Relaxed point defects in ZrTaCo4 (F-43m)

Each is one defect in a periodic cell, named by the atoms that it adds and removes. Nearby atoms may have rearranged, and its site needn't be the most stable one. Unless it was free, the lattice is the bulk crystal's, which may come from another functional.

One interstitial H atom (Co32HTa8Zr8, net moment 38.6 μB), relaxed in r2SCAN with the lattice free:
49
Lattice="0.0007 -6.8267 -6.8267 -6.8742 -6.8456 0.0197 -6.8742 0.0197 -6.8456" pbc="T T T"
Zr -6.882 -6.865 -13.62
Ta -8.731 -8.527 -11.961
Ta -12.022 -11.927 -11.938
Co -9.454 -11.106 -11.084
Co -11.14 -9.383 -11.105
Co -6 -7.668 -11.103
Co -7.731 -5.977 -11.13
Zr -6.882 -10.185 -10.3
Zr -3.439 -6.784 -10.219
Zr -10.306 -6.738 -10.172
Co -11.186 -11.093 -9.393
Co -9.455 -9.402 -9.382
Co -7.731 -7.695 -9.411
Co -6.017 -5.976 -9.411
Ta -12.025 -8.549 -8.555
Ta -8.297 -5.116 -8.551
Ta -8.487 -11.96 -8.53
Ta -5.147 -8.523 -8.515
H -10.247 -5.111 -8.546
Co -6.072 -11.108 -7.677
Co -7.739 -9.387 -7.668
Co -9.459 -7.69 -7.683
Co -2.58 -7.669 -7.695
Co -4.312 -5.978 -7.682
Co -6.019 -4.251 -7.686
Co -7.732 -2.53 -7.684
Co -11.272 -6.025 -7.638
Zr -10.311 -10.289 -6.858
Zr -10.302 -3.491 -6.926
Zr -6.89 -6.894 -6.766
Co -7.739 -11.098 -5.956
Co -5.985 -9.408 -5.978
Co -11.155 -7.7 -5.962
Co -4.266 -7.69 -5.972
Co -9.46 -5.978 -5.971
Co -2.581 -5.967 -5.991
Co -7.732 -4.249 -5.965
Co -6.001 -2.559 -5.994
Ta -8.691 -8.545 -5.115
Ta -5.151 -5.14 -5.138
Co -5.986 -7.685 -4.254
Co -7.74 -5.993 -4.274
Co -2.585 -4.268 -4.279
Co -4.281 -2.547 -4.289
Zr -6.89 -10.197 -3.463
Co -7.74 -7.704 -2.563
Co -6.072 -5.985 -2.554
Co -4.398 -4.223 -2.614
Co -2.586 -2.556 -2.567
